Relaxed surfaces of Hf8N (P2/m)

Miller indices refer to the conventional cell with roughly a = 5.6 Å, b = 3.2 Å, c = 10.2 Å, beta = 90.1°. A slab's termination, or an adsorbate's site, needn't be the most stable one. Unless it was free, the lattice is the bulk crystal's, which may come from another functional.

A (001) slab (16 Hf and 2 N atoms), relaxed in r2SCAN:
18
Lattice="3.209 0 0 0 5.5731 0 0 0 32.8207" pbc="T T F"
Hf 0 1.862 7.589
Hf 1.604 4.74 7.555
Hf 0 3.787 9.938
Hf 1.604 0.927 10.045
N 0 0.01 11.326
Hf 1.604 4.669 12.582
Hf 0 1.825 12.672
Hf 0 3.706 15.115
Hf 1.604 0.908 15.152
Hf 0 1.85 17.706
Hf 1.604 4.648 17.669
Hf 0 3.731 20.148
Hf 1.604 0.887 20.239
N 0 5.546 21.495
Hf 1.604 4.629 22.776
Hf 0 1.769 22.883
Hf 0 3.693 25.231
Hf 1.604 0.816 25.265

A (101) slab (24 Hf and 3 N atoms), relaxed in r2SCAN with the first 9 atoms held:
27
Lattice="3.209 0 0 0 11.5964 0 0 0 27.6017" pbc="T T F"
Hf 0 4.232 12.383
Hf 1.604 10.063 12.386
N 0 0 12.573
Hf 1.604 1.534 12.761
Hf 0 7.364 12.764
Hf 1.604 5.605 14.815
Hf 0 11.31 14.811
Hf 0 2.973 15.219
Hf 1.604 8.678 15.215
Hf 0 1.579 7.586
Hf 1.604 7.444 7.553
N 0 8.914 7.565
Hf 1.604 10.452 7.938
Hf 0 4.737 8.001
Hf 1.604 2.883 9.887
Hf 0 8.647 9.944
Hf 0 0.271 10.338
Hf 1.604 5.992 10.306
Hf 1.604 1.162 17.254
Hf 0 6.943 17.283
N 0 2.689 17.445
Hf 1.604 4.251 17.637
Hf 0 10.096 17.684
Hf 0 2.41 19.649
Hf 1.604 8.23 19.585
Hf 0 5.653 19.988
Hf 1.604 11.446 19.98

A (112) slab (80 Hf and 10 N atoms), relaxed in r2SCAN:
90
Lattice="6.431 0 0 -0.0557 23.1736 0 0 0 27.1924" pbc="T T F"
N -0.023 22.987 7.834
Hf 6.198 21.078 8.438
Hf 1.61 3.846 8.643
Hf 4.8 3.853 8.633
Hf 0.05 9.571 8.608
Hf 3.163 9.578 8.649
Hf 4.803 15.344 8.61
Hf 1.588 15.389 8.604
Hf 3.13 21.083 8.619
Hf 4.829 0.571 8.846
Hf 1.576 0.634 8.875
Hf 1.581 12.189 9.006
Hf 4.808 12.162 9.04
Hf -0.035 17.918 9.034
Hf 3.243 17.965 9.014
Hf 0.01 6.427 9.067
Hf 3.195 6.414 9.067
N 4.784 21.808 9.908
N 1.594 10.219 10.003
Hf 6.414 2.449 10.84
Hf 3.192 2.503 10.903
Hf 4.847 8.235 10.943
Hf 3.198 14.073 10.916
Hf 6.395 14.052 10.905
Hf 1.605 19.831 10.874
Hf 4.758 19.831 10.938
Hf 1.577 8.254 11.009
Hf 3.207 22.498 11.342
Hf 1.592 5.112 11.403
Hf 4.82 5.111 11.391
Hf 0.011 10.887 11.404
Hf 3.174 10.962 11.394
Hf 1.595 16.698 11.353
Hf 4.797 16.687 11.354
Hf 6.366 22.555 11.367
N -0.018 8.906 12.431
N 3.174 20.512 12.363
Hf -0.009 18.438 13.347
Hf 1.621 1.121 13.369
Hf 4.814 1.133 13.359
Hf 3.225 6.852 13.419
Hf 6.39 6.915 13.419
Hf 1.582 12.722 13.396
Hf 4.794 12.69 13.389
Hf 3.155 18.527 13.358
Hf -0.009 3.782 13.824
Hf 3.229 3.769 13.834
Hf 4.832 9.549 13.834
Hf 1.566 9.637 13.845
Hf -0.025 15.353 13.797
Hf 3.193 15.385 13.804
Hf 1.597 21.161 13.773
Hf 4.763 21.224 13.773
N 4.814 7.564 14.829
N 1.575 19.17 14.762
Hf 1.622 5.521 15.825
Hf 3.191 11.389 15.838
Hf 6.392 11.378 15.839
Hf 4.814 17.114 15.798
Hf 1.546 17.188 15.788
Hf -0.036 22.964 15.789
Hf 3.168 22.965 15.802
Hf 4.78 5.578 15.85
Hf -0.021 19.822 16.183
Hf 3.141 19.841 16.249
Hf 4.851 2.399 16.289
Hf 3.23 8.245 16.254
Hf 6.383 8.245 16.318
Hf 1.592 14.024 16.287
Hf 4.789 14.002 16.276
Hf 1.629 2.453 16.353
N -0.037 17.857 17.189
N 3.204 6.267 17.284
Hf 1.546 21.649 18.125
Hf 4.792 21.662 18.125
Hf 4.745 10.111 18.178
Hf 1.591 10.157 18.159
Hf -0.024 15.887 18.186
Hf 3.18 15.914 18.152
Hf 0.036 4.268 18.317
Hf 3.214 4.331 18.346
Hf 0.002 1.056 18.549
Hf 4.824 18.498 18.543
Hf 3.243 1.049 18.559
Hf 4.857 6.993 18.574
Hf 3.184 12.731 18.582
Hf 6.4 12.687 18.588
Hf 1.507 18.505 18.585
Hf 1.789 6.998 18.754
N 1.579 5.089 19.358

A (10-1) slab (24 Hf and 3 N atoms), relaxed in r2SCAN:
27
Lattice="3.209 0 0 0 11.5798 0 0 0 27.6261" pbc="T T F"
Hf 0 5.17 7.59
Hf 1.604 10.929 7.604
Hf 0 1.97 7.959
Hf 1.604 7.776 7.981
N 0 11.56 8.943
Hf 1.604 3.827 9.896
Hf 0 9.55 9.911
Hf 1.604 0.676 10.328
Hf 0 6.478 10.324
Hf 0 2.448 12.375
Hf 1.604 8.231 12.431
Hf 1.604 5.117 12.76
Hf 0 10.95 12.85
N 0 8.906 13.813
Hf 0 6.861 14.776
Hf 1.604 1.115 14.867
Hf 1.604 9.581 15.195
Hf 0 3.783 15.252
Hf 1.604 5.556 17.298
Hf 0 11.333 17.302
Hf 1.604 2.405 17.73
Hf 0 8.262 17.715
N 0 6.251 18.683
Hf 1.604 10.036 19.645
Hf 0 4.262 19.667
Hf 0 1.062 20.037
Hf 1.604 6.883 20.022

A (11-1) slab (32 Hf and 4 N atoms), relaxed in r2SCAN:
36
Lattice="6.431 0 0 -1.6161 10.5314 0 0 0 24.6104" pbc="T T F"
Hf 1.604 6.401 7.632
Hf 4.851 6.459 7.661
Hf 0.006 9.05 7.834
Hf 3.264 9.012 7.832
N -1.599 10.528 8.186
Hf 1.544 1.48 8.813
Hf 4.865 1.411 8.876
Hf -0.012 4.196 9.134
Hf 3.212 4.179 9.13
Hf 0.015 7.109 10.204
Hf 3.22 7.087 10.206
Hf 1.651 9.747 10.392
Hf 4.817 9.787 10.431
N 4.829 0.738 10.956
Hf -0.004 2.237 11.469
Hf 3.241 2.195 11.541
Hf 1.606 4.883 11.746
Hf 4.817 4.887 11.75
Hf 1.625 7.841 12.86
Hf 4.836 7.845 12.865
Hf 4.818 0.002 13.069
Hf 0.015 10.49 13.141
N 3.229 1.459 13.654
Hf 1.625 2.941 14.18
Hf 4.791 2.98 14.218
Hf -0.004 5.619 14.407
Hf 3.222 5.641 14.404
Hf 0.023 8.531 15.476
Hf 3.23 8.548 15.481
Hf 3.193 0.785 15.734
Hf 0.083 0.716 15.797
N 1.61 2.199 16.425
Hf 0.005 3.678 16.776
Hf 3.178 3.715 16.779
Hf 1.591 6.268 16.949
Hf 4.838 6.326 16.978

A (113) slab (80 Hf and 10 N atoms), relaxed in r2SCAN:
90
Lattice="6.431 0 0 3.1468 26.3036 0 0 0 25.7415" pbc="T T F"
N 3.23 25.925 7.777
Hf 3 23.923 8.039
Hf 4.79 7.583 8.229
Hf 1.676 10.826 8.192
Hf 4.779 10.832 8.241
Hf 3.163 20.667 8.199
Hf 6.448 20.72 8.228
Hf 6.378 23.871 8.191
Hf 1.64 7.593 8.28
Hf 4.859 0.229 8.86
Hf 1.603 0.329 8.91
Hf 3.184 13.408 9.01
Hf 6.417 13.415 9.057
Hf 4.8 3.628 9.243
Hf 3.176 16.778 9.223
Hf 1.625 3.648 9.305
Hf 6.411 16.763 9.272
N 8.004 24.43 9.584
N 3.207 11.278 9.662
Hf 6.459 9.142 10.242
Hf 8.037 19.128 10.216
Hf 4.763 19.152 10.225
Hf 4.817 22.309 10.193
Hf 3.259 5.996 10.266
Hf 6.377 6.016 10.252
Hf 3.192 9.149 10.327
Hf 7.977 22.293 10.274
Hf 6.422 1.793 11.146
Hf 1.6 11.73 11.141
Hf 6.401 24.904 11.093
Hf 3.133 24.974 11.149
Hf 3.227 1.812 11.225
Hf 4.779 11.834 11.15
Hf 8.004 14.948 11.228
Hf 4.798 14.985 11.227
N 1.581 9.593 11.826
N 6.374 22.757 11.776
Hf 4.845 4.218 12.343
Hf 3.18 17.375 12.325
Hf 1.592 4.218 12.375
Hf 6.406 17.398 12.351
Hf 3.193 20.551 12.421
Hf 6.359 20.639 12.435
Hf 4.832 7.4 12.479
Hf 1.565 7.475 12.483
Hf 6.432 9.987 13.306
Hf 3.168 10.075 13.321
Hf 4.795 23.151 13.258
Hf 7.959 23.226 13.263
Hf 1.621 0.104 13.367
Hf 4.8 0.105 13.398
Hf 6.386 13.228 13.39
Hf 3.18 13.251 13.417
N 4.779 21.032 13.915
N 6.417 7.869 13.966
Hf 6.417 2.511 14.517
Hf 7.993 15.641 14.515
Hf 4.787 15.678 14.514
Hf 3.222 2.529 14.595
Hf 3.228 5.652 14.593
Hf 6.39 5.722 14.649
Hf 8.012 18.792 14.591
Hf 4.761 18.896 14.6
Hf 3.169 21.477 15.414
Hf 1.543 8.317 15.549
Hf 4.815 8.333 15.468
Hf 1.598 11.474 15.516
Hf 4.754 11.498 15.526
Hf 6.332 21.484 15.5
Hf 3.101 24.63 15.475
Hf 6.414 24.61 15.49
N 3.154 19.348 16.079
N 4.788 6.196 16.158
Hf 1.589 0.674 16.437
Hf 4.844 0.694 16.498
Hf 3.185 13.848 16.518
Hf 6.381 13.863 16.469
Hf 3.176 17.218 16.731
Hf 6.374 17.211 16.685
Hf 1.611 3.993 16.832
Hf 4.785 4.094 16.881
Hf 6.343 9.906 17.513
Hf 3.197 9.959 17.543
Hf 4.684 19.8 17.549
Hf 8.012 19.794 17.501
Hf 4.72 23.033 17.461
Hf 8.001 23.043 17.513
Hf 6.413 6.755 17.551
Hf 3.361 6.703 17.703
N 3.13 4.701 17.964

A (11-3) slab (40 Hf and 5 N atoms), relaxed in r2SCAN:
45
Lattice="6.431 0 0 1.6123 13.1409 0 0 0 25.6089" pbc="T T F"
Hf 1.579 5.878 7.68
Hf 4.811 5.887 7.687
Hf 6.368 3.394 8.422
N 4.847 1.771 8.466
Hf 3.251 3.349 8.496
Hf 3.282 0.23 8.708
Hf 6.448 0.267 8.709
Hf 3.249 10.85 9.52
Hf 6.458 10.861 9.529
Hf 3.195 7.584 9.659
Hf 6.439 7.58 9.693
Hf 1.643 5.113 10.591
Hf 4.807 5.151 10.551
N 3.238 3.53 10.668
Hf 1.669 1.899 10.795
Hf 4.836 1.965 10.802
Hf 1.636 12.542 11.615
Hf 4.854 12.518 11.628
Hf 1.612 9.413 11.768
Hf 4.838 9.403 11.757
Hf 3.202 6.91 12.638
Hf 6.477 6.867 12.716
N 1.627 5.291 12.804
Hf 3.209 3.716 12.893
Hf 6.483 3.673 12.971
Hf 1.642 1.17 13.841
Hf 4.848 1.18 13.852
Hf 3.231 11.181 13.994
Hf 6.443 11.205 13.981
Hf 4.849 8.617 14.806
Hf 1.586 8.683 14.814
N 6.447 7.052 14.941
Hf 1.611 5.469 15.018
Hf 4.878 5.431 15.058
Hf 3.247 3.002 15.916
Hf 6.491 2.998 15.949
Hf 1.617 12.873 16.089
Hf 4.84 12.863 16.08
Hf 3.237 10.315 16.9
Hf 6.403 10.353 16.901
Hf 6.434 7.234 17.113
N 4.838 8.812 17.143
Hf 3.317 7.188 17.187
Hf 1.675 4.705 17.929
Hf 4.874 4.696 17.922

A (310) slab (56 Hf and 7 N atoms), relaxed in r2SCAN:
63
Lattice="10.1599 0 0 0.0094 11.1237 0 0 0 24.704" pbc="T T F"
Hf 8.969 1.105 7.554
Hf 1.153 4.498 7.556
Hf 8.856 6.698 7.649
Hf 3.887 1.025 7.669
N 10.13 2.802 7.652
Hf 6.295 4.559 7.691
Hf 3.898 6.685 7.699
Hf 1.354 10.004 7.66
Hf 6.317 9.998 7.687
N 10.147 5.582 9.002
Hf 1.335 1.791 9.057
Hf 6.374 1.896 9.128
Hf 3.775 3.683 9.107
Hf 8.823 3.779 9.099
Hf 1.285 7.435 9.206
Hf 6.383 7.474 9.227
Hf 3.819 9.235 9.228
Hf 8.896 9.268 9.179
Hf 8.868 0.923 10.733
Hf 3.825 0.955 10.708
Hf 6.317 4.619 10.734
Hf 1.291 4.656 10.692
Hf 8.933 6.519 10.728
Hf 3.846 6.499 10.751
N 0.015 8.349 10.793
Hf 1.279 10.169 10.808
Hf 6.372 10.197 10.751
Hf 6.35 1.842 12.337
Hf 3.781 3.717 12.328
Hf 8.905 9.284 12.346
N 0 0 12.352
Hf 1.264 1.839 12.358
Hf 8.835 3.703 12.351
Hf 1.335 7.42 12.353
Hf 6.389 7.407 12.376
Hf 3.819 9.282 12.367
Hf 8.89 0.954 13.896
N 10.154 2.775 13.911
Hf 3.798 0.927 13.953
Hf 1.236 4.605 13.976
Hf 6.323 4.625 13.953
Hf 3.852 6.505 13.97
Hf 8.878 6.468 14.012
Hf 1.301 10.201 13.971
Hf 6.344 10.168 13.996
Hf 1.273 1.856 15.525
Hf 6.35 1.889 15.476
Hf 3.786 3.65 15.477
Hf 8.884 3.688 15.498
Hf 1.346 7.345 15.605
Hf 6.394 7.441 15.597
Hf 3.796 9.227 15.576
Hf 8.834 9.333 15.647
N 0.022 5.542 15.702
Hf 3.853 1.125 17.017
Hf 8.815 1.12 17.044
Hf 6.272 4.439 17.005
Hf 3.875 6.565 17.013
Hf 6.282 10.099 17.035
Hf 1.313 4.426 17.055
Hf 9.017 6.626 17.148
N 0.039 8.322 17.052
Hf 1.201 10.019 17.15

A (112) slab (40 Hf and 5 N atoms), relaxed in r2SCAN with the first 18 atoms held:
45
Lattice="6.431 0 0 3.1876 11.5868 0 0 0 26.1902" pbc="T T F"
Hf 3.206 2.444 10.946
Hf 4.837 8.184 10.941
Hf 6.416 2.473 10.958
Hf 8 8.266 10.95
Hf 1.608 5.132 11.37
Hf 4.829 5.103 11.358
Hf 6.434 10.897 11.365
Hf 3.165 10.978 11.375
N 6.416 8.913 12.377
Hf 1.605 1.107 13.384
Hf 4.815 1.136 13.396
Hf 3.236 6.847 13.379
Hf 6.398 6.929 13.389
Hf 3.228 3.766 13.796
Hf 6.438 3.795 13.808
Hf 4.832 9.56 13.803
Hf 7.995 9.641 13.813
N 4.815 7.576 14.815
N 3.2 11.414 7.851
Hf 3.001 9.506 8.445
Hf 6.346 9.487 8.644
Hf 1.619 3.801 8.662
Hf 4.808 3.805 8.652
Hf 1.556 0.635 8.91
Hf 4.809 0.573 8.877
Hf 3.208 6.36 9.045
Hf 6.482 6.397 9.031
N 8.012 10.223 9.927
Hf 1.625 5.512 15.823
Hf 4.788 5.59 15.819
Hf 3.185 11.366 15.832
Hf 6.407 11.362 15.838
Hf 3.216 8.228 16.224
Hf 1.606 2.398 16.285
Hf 4.839 2.428 16.293
Hf 6.38 8.25 16.289
N 3.203 6.257 17.22
Hf 3.215 4.281 18.208
Hf 6.422 4.303 18.172
Hf 4.784 10.075 18.164
Hf 8.018 10.087 18.173
Hf 3.22 1.063 18.597
Hf 6.428 1.1 18.571
Hf 4.742 6.905 18.616
Hf 8.058 6.899 18.569

A (012) slab (32 Hf and 4 N atoms), relaxed in r2SCAN:
36
Lattice="5.5731 0 0 -0.0172 12.0173 0 0 0 24.5589" pbc="T T F"
Hf 4.61 1.864 7.706
Hf 3.721 4.927 7.712
Hf 4.632 7.912 7.731
Hf 3.803 10.935 7.667
N 0.005 -0.001 8.193
Hf 1.873 1.015 8.852
Hf 0.847 4.044 8.873
Hf 1.942 7.028 8.881
Hf 0.823 10.074 8.911
Hf 3.675 3.257 10.247
Hf 4.669 6.275 10.226
Hf 3.685 9.262 10.238
Hf 4.648 0.23 10.311
N 5.541 10.315 10.946
Hf 0.914 2.385 11.534
Hf 1.812 5.356 11.558
Hf 0.894 8.396 11.58
Hf 1.793 11.449 11.632
Hf 3.746 7.444 12.927
Hf 3.744 1.52 13.001
Hf 4.642 4.49 13.025
Hf 4.645 10.497 12.979
N -0.002 8.578 13.613
Hf 0.908 6.646 14.248
Hf 0.887 0.601 14.333
Hf 1.881 3.619 14.312
Hf 1.853 9.631 14.321
Hf 4.716 8.819 15.648
Hf 4.709 2.832 15.686
Hf 3.683 5.861 15.707
Hf 3.597 11.865 15.678
N 5.551 6.877 16.366
Hf 1.835 1.949 16.847
Hf 0.907 10.981 16.828
Hf 0.946 5.012 16.853
Hf 1.735 7.959 16.892

A (21-3) slab (48 Hf and 6 N atoms), relaxed in r2SCAN:
54
Lattice="8.5 0 0 1.2199 11.9542 0 0 0 25.0252" pbc="T T F"
Hf 7.905 4.191 7.737
Hf 8.552 10.189 7.72
Hf 6.803 1.247 7.808
Hf 7.365 7.284 7.866
N 0.056 0.028 8.037
Hf 1.157 1.901 8.549
Hf 2.375 4.735 8.522
Hf 3.023 10.758 8.491
Hf 1.75 7.903 8.628
Hf 5.557 5.29 9.283
Hf 6.179 11.219 9.302
Hf 4.238 2.393 9.499
Hf 4.865 8.384 9.473
N 6.081 1.124 9.803
Hf 8.512 5.794 10.225
Hf 9.129 11.802 10.279
Hf 7.258 2.946 10.363
Hf 7.904 8.878 10.383
Hf 3.026 6.348 11.046
Hf 2.46 0.328 11.135
Hf 2.442 9.449 11.185
Hf 1.834 3.474 11.284
N 3.628 2.215 11.585
Hf 5.439 0.943 11.929
Hf 6.048 6.927 11.953
Hf 4.864 4.066 12.053
Hf 5.501 10.008 12.098
Hf 9.104 7.49 12.927
Hf 8.521 1.478 12.973
Hf 7.946 4.6 13.096
Hf 8.557 10.571 13.073
N 1.257 3.328 13.44
Hf 3.051 2.069 13.741
Hf 3.663 8.048 13.84
Hf 2.425 5.216 13.89
Hf 3.079 11.149 13.979
Hf 6.701 8.62 14.643
Hf 6.127 2.597 14.663
Hf 5.476 5.696 14.746
Hf 6.093 11.703 14.8
N 7.304 4.42 15.223
Hf 0.647 3.15 15.526
Hf 1.24 9.114 15.552
Hf 7.828 0.253 15.742
Hf 8.426 6.278 15.724
Hf 4.355 9.594 16.398
Hf 2.51 0.808 16.504
Hf 3.728 3.642 16.476
Hf 3.082 6.739 16.535
N 4.829 5.515 16.988
Hf 6.582 4.297 17.218
Hf 7.24 10.213 17.159
Hf 5.48 1.352 17.289
Hf 6.053 7.308 17.305
